Relaxed structures from a DFT study of interstitial Na at the I1 stacking fault on (0001) in ZnO (P63mc)

They can include metastable forms and reference structures, such as a clean host or a free molecule. Learned potentials proposed many of the starting structures, and made any amorphous part.

A guest at one site (NaO108Zn108, charge +1), relaxed in r2SCAN:
217
Lattice="9.7068 -5.6042 0 0 11.2085 0 -1.6178 0.934 23.4646" pbc="T T T"
Zn 8.093 -2.806 -0.002
Zn 1.618 2.801 0.007
Zn 0.005 5.602 -0.001
O 4.849 -2.8 1.963
O 8.092 -2.808 1.983
O -0.003 0.007 1.98
O 3.236 0.012 1.973
O 6.469 0.002 1.953
O 1.616 2.802 1.997
O 4.846 2.799 1.978
O 8.087 2.799 1.959
O 0.01 5.601 1.982
O 3.228 5.601 1.981
O 6.465 5.603 1.954
O 1.618 8.406 1.959
Zn 1.621 -0.937 2.557
Zn 4.856 -0.932 2.564
Zn 8.084 -0.928 2.556
Zn 0 1.869 2.604
Zn 3.234 1.87 2.607
Zn 6.472 1.865 2.57
Zn 1.619 4.668 2.609
Zn 4.855 4.672 2.571
Zn 8.078 4.667 2.559
Zn 0 7.478 2.567
Zn 3.233 7.476 2.572
Zn 6.462 7.465 2.564
O 4.859 -0.934 4.547
O 8.083 -0.922 4.539
O 8.07 4.664 4.543
O 0.002 7.48 4.549
O 6.455 7.461 4.546
O 1.624 10.266 4.54
O -0.003 1.868 4.61
O 3.23 1.876 4.612
O 6.477 1.864 4.555
O 1.621 4.663 4.614
O 4.862 4.676 4.558
O 3.234 7.481 4.557
Zn 8.05 -2.784 5.121
Zn 3.238 -0.023 5.15
Zn -0.02 5.619 5.148
Zn -0.005 11.168 5.121
Zn 4.854 -2.796 5.164
Zn 6.467 0 5.169
Zn 1.611 2.799 5.206
Zn 4.878 2.815 5.152
Zn 8.092 2.803 5.164
Zn 3.259 5.621 5.153
Zn 6.475 5.607 5.187
Zn 1.614 8.406 5.169
O 4.858 -2.784 7.147
O 8.014 -2.77 7.108
O 3.237 -0.034 7.138
O 4.907 2.826 7.148
O 8.105 2.799 7.147
O -0.03 5.624 7.138
O 3.282 5.641 7.149
O -0.011 11.13 7.108
O 6.468 -0.004 7.151
O 6.483 5.612 7.175
O 1.612 8.407 7.151
O 1.591 2.788 7.277
Zn -0.188 1.761 7.585
Zn 3.357 1.812 7.669
Zn 1.628 4.805 7.669
Zn 4.866 -0.936 7.796
Zn 8.081 -0.929 7.789
Zn 6.516 1.851 7.756
Zn 8.074 4.642 7.805
Zn 4.871 4.682 7.8
Zn 0.003 7.486 7.795
Zn 3.242 7.521 7.755
Zn 6.438 7.475 7.804
Zn 1.617 10.267 7.789
Zn 1.466 2.716 9.374
O -0.143 1.787 9.629
O 6.562 1.824 9.741
O 3.257 1.908 9.695
O 1.662 4.671 9.695
O 3.242 7.575 9.741
O 8.12 -0.954 9.763
O 1.615 -0.894 9.763
O 4.857 -0.886 9.772
O 8.073 4.649 9.78
O 4.823 4.654 9.793
O 0.042 7.454 9.771
O 6.443 7.471 9.78
Zn 5.026 2.761 10.346
Zn 3.286 5.776 10.345
Zn 8.067 -2.808 10.43
Zn 4.872 -2.74 10.426
Zn 3.228 0.04 10.412
Zn 6.508 -0.031 10.425
Zn 8.151 2.789 10.426
Zn 0.029 5.58 10.411
Zn 6.47 5.605 10.423
Zn 1.608 8.456 10.425
Zn -0.018 11.194 10.43
Na 2.793 3.482 11.216
O 4.853 -2.797 12.394
O 8.107 -2.795 12.396
O 0.014 0.014 12.396
O 3.232 0.021 12.383
O 6.47 0.013 12.395
O 4.799 2.843 12.365
O 8.092 2.801 12.394
O 3.243 5.539 12.365
O 0.016 5.593 12.383
O 6.473 5.607 12.396
O 1.627 8.401 12.395
O 1.709 2.856 12.894
Zn 8.095 -4.666 13.049
Zn 6.48 -1.863 13.04
Zn 3.237 -1.846 13.037
Zn 8.108 0.926 13.036
Zn 4.849 0.958 13.035
Zn 6.47 3.731 13.027
Zn 1.635 6.524 13.034
Zn 4.847 6.541 13.026
Zn 0.007 9.348 13.041
Zn 1.622 0.947 13.099
Zn 0.012 3.735 13.098
Zn 3.366 3.813 13.46
O 3.239 -1.867 15.005
O 6.464 -1.869 15.005
O 4.857 0.942 15.007
O 8.09 0.938 15.004
O 6.464 3.729 14.999
O 1.626 6.539 15.007
O 4.843 6.537 14.999
O 8.078 6.533 15.016
O -0.006 9.336 15.005
O 1.615 0.89 15.087
O -0.041 3.757 15.086
O 3.289 3.768 15.332
Zn 4.853 -2.8 15.648
Zn 6.478 -0.005 15.644
Zn 8.09 2.802 15.648
Zn 6.459 5.599 15.649
Zn 1.616 8.416 15.644
Zn 8.068 -2.81 15.674
Zn 3.25 -0.007 15.676
Zn 1.578 2.78 15.65
Zn 0 5.622 15.674
Zn -0.019 11.196 15.675
Zn 4.929 2.757 15.765
Zn 3.234 5.694 15.765
O 8.076 -2.806 17.643
O 3.245 -0.007 17.646
O 6.471 -0.002 17.617
O 1.604 2.796 17.644
O 8.087 2.803 17.62
O -0.003 5.617 17.644
O 6.466 5.603 17.622
O 1.615 8.408 17.617
O 4.854 8.405 17.619
O -0.011 11.201 17.644
O 4.878 2.786 17.713
O 3.234 5.635 17.712
Zn 3.225 3.732 18.246
Zn 6.466 -1.865 18.263
Zn 1.615 0.93 18.255
Zn 4.86 0.909 18.296
Zn 8.08 0.937 18.262
Zn -0.007 3.739 18.256
Zn 6.492 3.749 18.29
Zn 8.084 6.537 18.267
Zn 1.598 6.556 18.295
Zn 4.873 6.551 18.292
Zn -0.001 9.335 18.263
Zn 3.234 9.331 18.261
O 8.086 -4.669 20.241
O 6.47 -1.866 20.237
O 1.615 0.932 20.235
O 8.086 0.933 20.236
O -0.006 3.738 20.235
O 3.23 3.735 20.233
O -0.001 9.339 20.238
O 3.233 9.336 20.235
O 4.856 0.925 20.264
O 6.478 3.741 20.258
O 1.609 6.542 20.262
O 4.859 6.542 20.26
Zn 4.853 -2.794 20.867
Zn 8.089 -2.8 20.862
Zn -0.001 0.001 20.857
Zn 3.226 -0.003 20.858
Zn 6.478 -0.004 20.875
Zn 1.613 2.803 20.853
Zn 4.847 2.806 20.85
Zn 8.093 2.797 20.866
Zn -0.007 5.599 20.869
Zn 3.232 5.599 20.856
Zn 6.476 5.608 20.876
Zn 1.616 8.41 20.869
O 4.855 -2.797 22.842
O 8.092 -2.799 22.842
O -0.002 0.003 22.838
O 3.228 0 22.837
O 1.611 2.806 22.836
O 4.847 2.806 22.832
O 8.089 2.796 22.842
O -0.002 5.598 22.847
O 3.23 5.602 22.838
O 6.475 5.607 22.85
O 1.617 8.403 22.844
O 6.476 -0.003 22.851
Zn 3.233 -1.866 23.449
Zn 4.85 0.937 23.436
Zn 6.468 3.732 23.443
Zn 4.848 6.538 23.439
Zn -0.001 9.342 23.444
Zn -1.616 0.939 23.46
Zn 1.616 0.941 23.452
Zn 3.229 3.734 23.455
Zn 1.614 6.535 23.459

A guest at one site (NaO108Zn108, charge +1), relaxed in r2SCAN:
217
Lattice="9.7068 -5.6042 0 0 11.2085 0 -1.6178 0.934 23.4646" pbc="T T T"
Zn 8.092 -2.794 0
Zn 6.477 0 0.005
Zn 8.096 2.804 0.004
Zn 0.003 5.608 0.013
Zn 1.616 8.405 0.001
O 4.855 -2.799 1.965
O 8.09 -2.791 1.987
O 0 0.009 1.96
O 3.239 0.007 1.965
O 6.481 -0.004 1.988
O 1.619 2.813 1.984
O 4.852 2.806 1.959
O 8.097 2.805 1.989
O 0.001 5.609 2.003
O 3.227 5.6 1.979
O 6.469 5.61 1.969
O 1.612 8.408 1.987
Zn 6.468 -3.733 2.579
Zn 1.617 -0.92 2.566
Zn 4.85 -0.933 2.573
Zn 8.093 -0.931 2.615
Zn 0.001 1.869 2.578
Zn 3.24 1.872 2.576
Zn 6.465 1.873 2.563
Zn 1.617 4.673 2.613
Zn 4.855 4.67 2.57
Zn 8.092 4.685 2.57
Zn 0.001 7.475 2.611
Zn 3.241 7.474 2.564
O 1.616 -0.911 4.549
O 6.46 1.871 4.546
O 3.248 7.474 4.546
O 4.849 -0.936 4.555
O 8.098 -0.93 4.62
O 0.001 1.861 4.564
O 3.244 1.868 4.561
O 1.611 4.674 4.618
O 4.858 4.668 4.553
O 8.093 4.693 4.552
O 0.001 7.478 4.616
O 6.464 7.472 4.564
Zn 8.056 2.829 5.128
Zn 1.652 8.435 5.127
Zn 4.854 -2.796 5.175
Zn 8.088 -2.827 5.159
Zn 3.239 0 5.171
Zn 6.45 0.013 5.155
Zn 1.621 2.778 5.159
Zn 4.854 2.809 5.175
Zn 0.001 5.615 5.213
Zn 3.258 5.617 5.156
Zn 6.468 5.603 5.171
Zn 0.001 11.207 5.194
O 6.441 0.019 7.144
O 8.026 2.854 7.114
O 3.267 5.623 7.145
O 1.682 8.458 7.114
O 8.082 -2.858 7.155
O 4.851 -2.795 7.158
O 3.248 -0.01 7.153
O 1.626 2.746 7.155
O 4.856 2.81 7.157
O 6.459 5.594 7.153
O 0.001 11.197 7.181
O 0.001 5.638 7.283
Zn 0.001 7.692 7.592
Zn 7.979 -1.008 7.675
Zn 1.729 4.596 7.676
Zn 1.637 -0.904 7.811
Zn 4.845 -0.941 7.802
Zn 0.001 1.85 7.806
Zn 3.274 1.841 7.762
Zn 6.464 1.875 7.795
Zn 4.863 4.663 7.802
Zn 8.071 4.7 7.81
Zn 6.434 7.445 7.762
Zn 3.243 7.48 7.795
Zn 0.001 5.781 9.38
O 0.001 7.64 9.636
O 8.113 -0.969 9.701
O 3.321 1.814 9.747
O 1.596 4.635 9.702
O 6.387 7.418 9.747
O 4.892 -0.958 9.778
O 1.63 -0.907 9.786
O 0.001 1.905 9.799
O 6.506 1.854 9.77
O 4.816 4.646 9.778
O 8.078 4.698 9.786
O 3.202 7.458 9.77
Zn 7.967 -2.929 10.351
Zn 0.001 0.004 10.429
Zn 3.28 -0.044 10.432
Zn 6.509 -0.01 10.418
Zn 1.741 2.676 10.352
Zn 4.901 2.788 10.431
Zn 8.085 2.827 10.436
Zn 3.199 5.594 10.419
Zn 6.428 5.56 10.432
Zn 1.623 8.431 10.437
Zn 4.807 8.393 10.431
Na 0 4.25 11.222
O 4.864 -2.805 12.402
O 8.151 -2.773 12.371
O 0.001 -0.001 12.403
O 3.24 0 12.401
O 6.491 -0.005 12.389
O 1.557 2.831 12.371
O 4.844 2.799 12.402
O 8.094 2.786 12.402
O 3.217 5.599 12.39
O 6.468 5.605 12.401
O 1.614 8.39 12.403
O 0.001 5.501 12.901
Zn 8.085 -4.664 13.032
Zn 6.494 -1.874 13.041
Zn 1.623 0.94 13.033
Zn 4.871 0.924 13.043
Zn 3.214 3.731 13.041
Zn 6.473 3.729 13.047
Zn 4.837 6.528 13.044
Zn 3.235 9.333 13.047
Zn 8.098 0.927 13.104
Zn 1.61 6.531 13.105
Zn 0.001 9.336 13.055
Zn 0.001 3.587 13.466
O 8.086 -4.659 15.005
O 3.238 -1.859 15.011
O 6.476 -1.873 15.013
O 1.622 0.946 15.006
O 4.852 0.933 15.011
O 3.232 3.731 15.014
O 6.47 3.745 15.011
O 4.856 6.538 15.012
O 0 9.355 15.022
O 8.052 0.961 15.092
O 1.656 6.566 15.094
O 0 3.677 15.338
Zn 0 0.016 15.656
Zn 3.238 0.002 15.654
Zn 6.457 -0.006 15.681
Zn 4.863 2.801 15.65
Zn 8.087 2.827 15.681
Zn 3.25 5.598 15.682
Zn 6.47 5.606 15.654
Zn 0 5.652 15.656
Zn 1.621 8.431 15.681
Zn 4.845 8.405 15.65
Zn 8.012 -2.843 15.771
Zn 1.696 2.761 15.772
O 4.852 -2.798 17.623
O 0 0.008 17.628
O 3.235 0.004 17.626
O 6.46 -0.001 17.65
O 4.857 2.806 17.623
O 8.088 2.818 17.649
O 6.474 5.608 17.626
O 8.063 -2.813 17.718
O 1.645 2.791 17.719
O 0 5.622 17.65
O 3.248 5.602 17.652
O 1.62 8.423 17.65
Zn 3.241 -1.862 18.27
Zn 6.447 -1.857 18.301
Zn 1.619 0.913 18.296
Zn 4.848 0.943 18.269
Zn 8.085 0.941 18.262
Zn 3.262 3.746 18.303
Zn 6.467 3.742 18.27
Zn 0 3.75 18.253
Zn 1.622 6.545 18.261
Zn 4.862 6.548 18.267
Zn 8.089 6.517 18.299
Zn 0 9.348 18.274
O 3.238 -1.864 20.244
O 4.854 0.94 20.243
O 8.086 0.941 20.241
O -0.001 3.744 20.24
O 6.47 3.739 20.243
O 1.619 6.545 20.241
O 4.857 6.545 20.241
O -0.001 9.345 20.247
O 6.464 -1.859 20.268
O 1.619 0.928 20.264
O 3.246 3.741 20.27
O 8.089 6.534 20.267
Zn 4.851 -2.8 20.875
Zn 8.093 -2.794 20.862
Zn 3.244 0.002 20.872
Zn 6.474 0.012 20.875
Zn 1.613 2.808 20.857
Zn 4.862 2.802 20.881
Zn 8.089 2.804 20.868
Zn -0.002 5.611 20.859
Zn 3.235 5.616 20.865
Zn 6.466 5.603 20.873
Zn 1.617 8.41 20.864
Zn 0.001 11.205 20.882
O 8.09 -2.793 22.845
O 3.242 0.006 22.848
O 1.613 2.809 22.839
O 8.09 2.802 22.849
O -0.005 5.611 22.843
O 3.233 5.613 22.843
O 6.469 5.603 22.849
O 1.616 8.409 22.845
O 4.857 -2.797 22.85
O 0.002 -0.001 22.856
O 6.477 0.008 22.853
O 4.859 2.803 22.857
Zn 8.088 -4.662 23.445
Zn 1.621 0.942 23.449
Zn 3.233 3.741 23.442
Zn 3.235 -1.865 23.451
Zn 0 3.745 23.462
Zn 1.612 6.54 23.458
Zn 4.852 6.542 23.455

A guest at one site (NaO108Zn108, charge +1), relaxed in r2SCAN:
217
Lattice="9.7068 -5.6042 0 0 11.2085 0 -1.6178 0.934 23.4646" pbc="T T T"
Na 4.852 0.933 0.863
O 3.23 -0.003 1.919
O 6.475 -0.003 1.919
O 4.853 2.808 1.919
O 8.086 -2.802 1.953
O 0 0.001 1.953
O 1.598 2.812 1.953
O 8.107 2.812 1.954
O -0.002 5.605 1.953
O 3.234 5.602 1.953
O 6.471 5.602 1.953
O 1.618 8.406 1.953
O 4.852 8.384 1.954
Zn 8.089 -0.935 2.597
Zn -0.01 1.866 2.602
Zn 1.614 4.679 2.602
Zn 4.852 4.671 2.597
Zn 8.091 4.679 2.602
Zn 0.008 7.47 2.602
Zn 3.228 7.465 2.602
Zn 6.477 7.465 2.602
Zn 1.616 10.273 2.597
Zn 4.852 -1.012 2.657
Zn 3.168 1.906 2.657
Zn 6.538 1.906 2.657
O 6.47 -3.736 4.57
O 1.619 -0.933 4.564
O 4.853 -0.937 4.592
O 8.086 -0.933 4.564
O 0 1.867 4.569
O 3.233 1.869 4.591
O 6.472 1.868 4.592
O 1.617 4.669 4.569
O 4.853 4.667 4.564
O 8.088 4.669 4.569
O -0.002 7.472 4.57
O 3.235 7.473 4.569
Zn 8.088 -2.802 5.212
Zn 0 -0.001 5.212
Zn 3.227 -0.005 5.228
Zn 6.478 -0.005 5.229
Zn 1.603 2.809 5.229
Zn 4.853 2.81 5.228
Zn 8.101 2.809 5.23
Zn -0.001 5.603 5.212
Zn 3.235 5.603 5.212
Zn 6.47 5.603 5.212
Zn 1.617 8.406 5.212
Zn 4.852 8.39 5.229
O 8.088 -2.802 7.18
O 3.234 -0.001 7.19
O 6.471 -0.001 7.19
O 1.616 2.802 7.19
O 4.852 2.802 7.189
O 8.089 2.802 7.191
O -0.002 5.603 7.18
O 3.235 5.603 7.18
O 6.47 5.603 7.18
O 1.617 8.406 7.18
O 4.852 8.404 7.191
O -0.001 11.208 7.18
Zn 6.473 -3.738 7.823
Zn 4.852 -0.936 7.828
Zn 8.091 -0.936 7.825
Zn -0.004 1.866 7.823
Zn 3.234 1.868 7.826
Zn 6.471 1.868 7.828
Zn 1.617 4.673 7.823
Zn 4.852 4.673 7.824
Zn 8.088 4.673 7.824
Zn 0.002 7.47 7.823
Zn 3.232 7.47 7.824
Zn 1.614 10.272 7.825
O 4.852 -0.935 9.796
O 8.088 -0.934 9.794
O -0.002 1.868 9.793
O 3.234 1.868 9.794
O 6.47 1.868 9.796
O 1.616 4.67 9.793
O 4.853 4.67 9.793
O 8.089 4.671 9.793
O 0 7.471 9.793
O 3.234 7.47 9.793
O 6.471 7.471 9.793
O 1.617 10.273 9.794
Zn 8.088 -2.803 10.427
Zn 0 0 10.428
Zn 3.234 0 10.428
Zn 6.47 0 10.428
Zn 1.617 2.802 10.426
Zn 4.851 2.802 10.428
Zn 8.089 2.803 10.426
Zn -0.001 5.604 10.427
Zn 3.234 5.602 10.428
Zn 6.471 5.604 10.427
Zn 1.617 8.405 10.427
Zn 4.852 8.404 10.426
O 8.088 -2.803 12.406
O 0.001 0.001 12.406
O 3.234 0.002 12.406
O 6.468 0.001 12.407
O 1.619 2.8 12.405
O 4.85 2.8 12.406
O 8.088 2.802 12.406
O -0.001 5.604 12.406
O 3.234 5.601 12.406
O 6.47 5.603 12.406
O 1.617 8.406 12.406
O 4.852 8.405 12.406
Zn 3.235 -1.865 13.028
Zn 6.47 -1.868 13.029
Zn 1.618 0.935 13.037
Zn 4.851 0.934 13.037
Zn 8.087 0.933 13.029
Zn 0.002 3.734 13.028
Zn 3.234 3.734 13.037
Zn 6.467 3.733 13.028
Zn 1.618 6.537 13.03
Zn 4.851 6.537 13.03
Zn 8.089 6.537 13.03
Zn -0.001 9.341 13.03
O 3.235 -1.86 15.006
O 6.472 -1.866 15.009
O 1.619 0.935 15.017
O 4.85 0.935 15.017
O 8.087 0.931 15.009
O 0.007 3.731 15.006
O 3.234 3.733 15.017
O 6.462 3.731 15.006
O 1.62 6.538 15.009
O 4.849 6.538 15.009
O 8.089 6.535 15.009
O -0.003 9.342 15.009
Zn 4.85 -2.799 15.617
Zn 8.092 -2.802 15.617
Zn 0.001 0.001 15.632
Zn 3.234 0.002 15.642
Zn 6.468 0.001 15.632
Zn 1.619 2.8 15.642
Zn 4.85 2.8 15.642
Zn 8.084 2.802 15.617
Zn 0 5.6 15.617
Zn 3.234 5.601 15.632
Zn 6.468 5.6 15.617
Zn 1.619 8.409 15.617
O 4.847 -2.796 17.599
O 8.097 -2.801 17.599
O 0.003 0.002 17.618
O 3.235 0.006 17.629
O 6.467 0.002 17.618
O 1.622 2.798 17.629
O 4.847 2.798 17.629
O 8.079 2.803 17.599
O 0.002 5.595 17.599
O 3.235 5.6 17.618
O 6.467 5.595 17.599
O 1.623 8.413 17.599
Zn 3.235 -1.866 18.231
Zn 6.474 -1.878 18.201
Zn 1.616 0.933 18.246
Zn 4.853 0.933 18.245
Zn 8.098 0.936 18.201
Zn 0.002 3.734 18.231
Zn 3.235 3.736 18.245
Zn 6.468 3.734 18.231
Zn 1.61 6.546 18.201
Zn 4.859 6.545 18.201
Zn 8.078 6.54 18.201
Zn -0.004 9.331 18.201
O 3.235 -1.854 20.221
O 6.484 -1.892 20.184
O 1.604 0.926 20.248
O 4.865 0.926 20.248
O 8.115 0.933 20.185
O 0.012 3.728 20.221
O 6.457 3.728 20.221
O 3.235 3.751 20.247
O 8.061 6.537 20.185
O 1.604 6.562 20.185
O 4.865 6.562 20.185
O -0.015 9.317 20.185
Zn 6.517 -0.027 20.749
Zn 3.235 5.657 20.749
Zn -0.048 11.181 20.749
Zn 4.858 -2.788 20.82
Zn 8.097 -2.815 20.82
Zn 3.235 0.004 20.849
Zn 4.849 2.8 20.85
Zn 8.079 2.79 20.82
Zn 0.014 5.602 20.82
Zn 6.455 5.602 20.82
Zn 1.611 8.42 20.82
Zn 1.621 2.8 20.85
O 6.618 -0.085 22.742
O 3.235 5.774 22.742
O -0.148 11.123 22.742
O 8.132 -2.84 22.806
O 4.863 -2.746 22.806
O 8.044 2.764 22.806
O 0.054 5.585 22.806
O 6.416 5.585 22.806
O 1.607 8.463 22.806
O 3.235 0.066 22.86
O 1.674 2.769 22.861
O 4.795 2.769 22.861
Zn 1.396 0.806 23.306
Zn 5.073 0.806 23.306
Zn 3.235 3.991 23.307
Zn 6.524 -1.921 23.449
Zn 3.235 -1.837 23.442
Zn 0.027 3.72 23.442
Zn 6.443 3.72 23.442
Zn -1.546 6.518 23.449
Zn 8.015 6.518 23.449
Zn 1.598 6.611 23.449
Zn 4.872 6.611 23.449
Zn -0.055 9.287 23.449

A guest at one site (NaO108Zn108, charge +1), relaxed in r2SCAN:
217
Lattice="9.7068 -5.6042 0 0 11.2085 0 -1.6178 0.934 23.4646" pbc="T T T"
Zn 4.855 -2.801 -0.001
Zn 8.092 -2.801 0.007
Zn 0.001 0.003 0.004
Zn 3.236 0.002 -0.001
Zn 6.472 0.001 -0.001
Zn 1.618 2.803 0.004
Zn 4.853 2.803 -0.001
Zn 8.09 2.805 -0.001
Zn 0.002 5.605 0.002
Zn 3.236 5.605 -0.001
Zn 6.473 5.606 0.002
Zn 1.619 8.409 0
O 4.856 -2.802 1.975
O 8.092 -2.802 1.984
O 0.001 0.003 1.982
O 3.236 0.002 1.976
O 6.474 0.001 1.975
O 1.617 2.802 1.982
O 4.853 2.802 1.975
O 8.09 2.805 1.975
O 0.001 5.604 1.978
O 3.235 5.605 1.975
O 6.473 5.606 1.978
O 1.619 8.409 1.975
Zn 6.472 -3.735 2.595
Zn 1.619 -0.933 2.594
Zn 4.855 -0.933 2.587
Zn 8.09 -0.932 2.595
Zn 0.002 1.869 2.605
Zn 3.237 1.869 2.594
Zn 6.473 1.869 2.588
Zn 1.619 4.671 2.595
Zn 4.854 4.671 2.587
Zn 8.09 4.671 2.595
Zn 0.001 7.475 2.587
Zn 3.237 7.473 2.588
O 6.471 -3.735 4.577
O 1.62 -0.934 4.576
O 4.857 -0.934 4.566
O 8.09 -0.932 4.577
O 0.002 1.869 4.591
O 3.239 1.869 4.576
O 6.473 1.869 4.567
O 1.62 4.672 4.577
O 4.853 4.67 4.567
O 8.09 4.67 4.577
O 0.002 7.475 4.567
O 3.237 7.473 4.568
Zn 4.85 -2.799 5.181
Zn 8.085 -2.798 5.187
Zn 3.242 -0.002 5.177
Zn 6.469 0.004 5.181
Zn 1.625 2.806 5.187
Zn 4.859 2.805 5.181
Zn 8.09 2.798 5.181
Zn 0.002 5.611 5.177
Zn 3.241 5.608 5.181
Zn 6.468 5.602 5.177
Zn 1.62 8.402 5.181
Zn 0.002 11.203 5.187
O 4.846 -2.798 7.164
O 8.077 -2.794 7.179
O 3.247 -0.006 7.162
O 6.465 0.006 7.164
O 1.632 2.81 7.179
O 4.863 2.806 7.164
O 8.09 2.793 7.165
O 0.002 5.616 7.163
O 3.244 5.61 7.164
O 6.463 5.599 7.163
O 1.62 8.398 7.164
O 0.001 11.194 7.179
Zn 0.001 1.869 7.738
Zn 1.637 -0.946 7.754
Zn 4.862 -0.938 7.788
Zn 8.089 -0.912 7.754
Zn 3.257 1.859 7.754
Zn 6.473 1.868 7.786
Zn 1.621 4.692 7.754
Zn 4.848 4.667 7.788
Zn 8.072 4.658 7.755
Zn 0.001 7.48 7.788
Zn 3.237 7.473 7.786
Zn 6.453 7.463 7.754
O 0.001 1.869 9.711
O 1.659 -0.958 9.753
O 4.871 -0.943 9.774
O 8.089 -0.886 9.752
O 3.278 1.845 9.753
O 6.472 1.869 9.77
O 8.05 4.647 9.753
O 1.619 4.717 9.753
O 4.838 4.662 9.774
O 0.001 7.491 9.774
O 3.236 7.473 9.77
O 6.431 7.45 9.752
Zn 7.959 -2.726 10.266
Zn 1.75 2.878 10.267
Zn 0.001 11.058 10.267
Zn 3.258 -0.012 10.398
Zn 6.459 0.019 10.412
Zn 4.876 2.805 10.412
Zn 8.08 2.783 10.412
Zn 0.001 5.629 10.398
Zn 3.249 5.623 10.412
Zn 6.451 5.592 10.398
Zn 1.628 8.387 10.412
Zn 4.832 8.408 10.412
Na 0 1.869 11.735
O 8.053 -2.78 12.416
O 3.281 -0.026 12.381
O 6.48 0.004 12.392
O 1.654 2.823 12.416
O 4.852 2.793 12.392
O 8.082 2.809 12.392
O 3.226 5.608 12.392
O 6.426 5.579 12.381
O 0 5.657 12.382
O 1.625 8.413 12.392
O 4.855 8.397 12.392
O 0 11.168 12.416
Zn 6.448 -1.854 13.045
Zn 4.88 0.937 13.043
Zn 8.074 0.957 13.042
Zn 3.258 3.75 13.045
Zn 6.46 3.713 13.042
Zn 4.827 6.541 13.042
Zn 1.633 6.561 13.042
Zn 0 9.316 13.045
Zn 3.247 9.317 13.043
Zn 1.761 0.852 13.155
Zn 0 3.902 13.156
Zn 7.946 6.457 13.156
O 3.235 -1.866 15.012
O 6.465 -1.864 15.017
O 4.852 0.934 15.012
O 8.089 0.935 15.012
O 3.24 3.74 15.017
O 6.47 3.738 15.012
O 1.616 6.539 15.012
O 4.854 6.538 15.012
O 0 9.336 15.017
O 1.628 0.929 15.069
O -0.001 3.749 15.07
O 8.078 6.533 15.07
Zn 8.072 -2.791 15.679
Zn 3.265 -0.016 15.694
Zn 6.472 0.003 15.66
Zn 1.634 2.813 15.679
Zn 4.854 2.801 15.66
Zn 8.086 2.804 15.66
Zn 0 5.64 15.694
Zn 3.233 5.607 15.66
Zn 6.441 5.588 15.694
Zn 1.62 8.408 15.661
Zn 4.852 8.405 15.66
Zn 0 11.19 15.68
O 4.852 -2.802 17.627
O 8.087 -2.8 17.64
O 0 -0.001 17.64
O 3.24 -0.001 17.648
O 6.471 0.002 17.627
O 1.619 2.805 17.64
O 4.854 2.803 17.627
O 8.088 2.803 17.627
O 0 5.611 17.648
O 3.235 5.607 17.627
O 6.466 5.603 17.648
O 1.618 8.407 17.627
Zn 8.088 -4.669 18.274
Zn 6.466 -1.864 18.271
Zn 1.618 0.935 18.274
Zn 4.859 0.939 18.275
Zn 8.083 0.939 18.276
Zn -0.001 3.738 18.274
Zn 3.24 3.74 18.271
Zn 6.471 3.731 18.275
Zn 1.623 6.543 18.275
Zn 4.848 6.543 18.276
Zn 0 9.337 18.271
Zn 3.235 9.335 18.275
O 8.089 -4.668 20.241
O 3.236 -1.868 20.241
O 6.471 -1.866 20.238
O 1.618 0.936 20.241
O 4.856 0.936 20.241
O 8.088 0.936 20.242
O 0 3.738 20.241
O 3.237 3.738 20.238
O 6.472 3.737 20.242
O 1.619 6.54 20.242
O 4.852 6.541 20.242
O 0 9.341 20.239
Zn 4.855 -2.8 20.874
Zn 8.088 -2.8 20.871
Zn 0 0.001 20.87
Zn 3.236 0.001 20.869
Zn 6.472 0 20.874
Zn 1.618 2.804 20.869
Zn 4.853 2.804 20.872
Zn 8.09 2.804 20.873
Zn 0 5.606 20.87
Zn 3.236 5.605 20.873
Zn 6.471 5.606 20.87
Zn 1.618 8.408 20.872
O 4.856 -2.8 22.844
O 8.09 -2.8 22.844
O 0 0.002 22.842
O 3.236 0.002 22.841
O 6.473 0 22.844
O 1.617 2.804 22.842
O 4.854 2.804 22.842
O 8.09 2.803 22.844
O 0.001 5.604 22.842
O 3.237 5.606 22.844
O 6.473 5.607 22.842
O 1.619 8.408 22.842
